Relaxed crystal structures

MnS (Fm-3m), relaxed in PBE:
{"group": "Fm-3m", "cell": {"a": 5.132}, "sites": [["Mn", "4a", 0, 0, 0], ["S", "4b", 0.5, 0.5, 0.5]]}

MnS2 (P21/m), relaxed in PBE:
{"group": "P2_1/m", "cell": {"a": 5.629, "b": 3.307, "c": 6.916, "beta": 89.95}, "sites": [["Mn", "2e", 0.235, 0.25, 0.0022], ["S", "2e", 0.5861, 0.25, 0.1838], ["S", "2e", 0.9165, 0.25, 0.7939]]}

MnS2 (P21/c), relaxed in PBE:
{"group": "P2_1/c", "cell": {"a": 5.629, "b": 5.541, "c": 5.67, "beta": 111.77}, "sites": [["Mn", "4e", 0.2746, 0.0012, 0.2871], ["S", "4e", 0.3474, 0.3638, 0.1708], ["S", "4e", 0.149, 0.6279, 0.3699]]}

MnS3 (Im-3), relaxed in PBE:
{"group": "Im-3", "cell": {"a": 7.907}, "sites": [["Mn", "8c", 0.25, 0.25, 0.25], ["S", "24g", 0, 0.3233, 0.1358]]}

MnS3 (P-1), relaxed in PBE:
{"group": "P-1", "cell": {"a": 3.401, "b": 7.303, "c": 9.339, "alpha": 67.75, "beta": 82.81, "gamma": 86.49}, "sites": [["Mn", "2i", 0.2229, 0.057, 0.1002], ["S", "2i", 0.0614, 0.7798, 0.7383], ["S", "2i", 0.2618, 0.7689, 0.0691], ["S", "2i", 0.3081, 0.0375, 0.7107]]}

MnS3 (Pnma), relaxed in PBE:
{"group": "Pbnm", "cell": {"a": 5.58, "b": 5.539, "c": 8.419}, "sites": [["Mn", "4a", 0, 0, 0], ["S", "4c", 0.1393, 0.9529, 0.25], ["S", "8d", 0.3772, 0.1232, 0.9429]]}

MnS3 (R-3), relaxed in PBE:
{"group": "R-3", "cell": {"a": 8.993, "c": 6.641}, "sites": [["Mn", "3a", 0, 0, 0], ["Mn", "3b", 0, 0, 0.5], ["S", "18f", 0.2195, 0.0549, 0.2162]]}

MnS2 (Pnnm), relaxed in PBE:
{"group": "Pnnm", "cell": {"a": 4.684, "b": 5.563, "c": 3.266}, "sites": [["Mn", "2a", 0, 0, 0], ["S", "4g", 0.1986, 0.3677, 0]]}

MnS3 (P63/mcm), relaxed in PBE:
{"group": "P6_3/mcm", "cell": {"a": 6.135, "c": 8.917}, "sites": [["Mn", "4d", "1/3", "2/3", 0], ["S", "12k", 0.3518, 0, 0.1304]]}

MnS3 (Pnnm), relaxed in PBE:
{"group": "Pnnm", "cell": {"a": 4.687, "b": 5.57, "c": 10.243}, "sites": [["Mn", "4e", 0, 0, 0.3358], ["S", "4g", 0.1936, 0.3856, 0], ["S", "8h", 0.1748, 0.3789, 0.3215]]}

MnS3 (C2/m), relaxed in PBE:
{"group": "C2/m", "cell": {"a": 5.935, "b": 10.457, "c": 4.908, "beta": 114.74}, "sites": [["Mn", "4g", 0, 0.3372, 0], ["S", "4i", 0.4045, 0, 0.2596], ["S", "8j", 0.929, 0.1707, 0.2642]]}
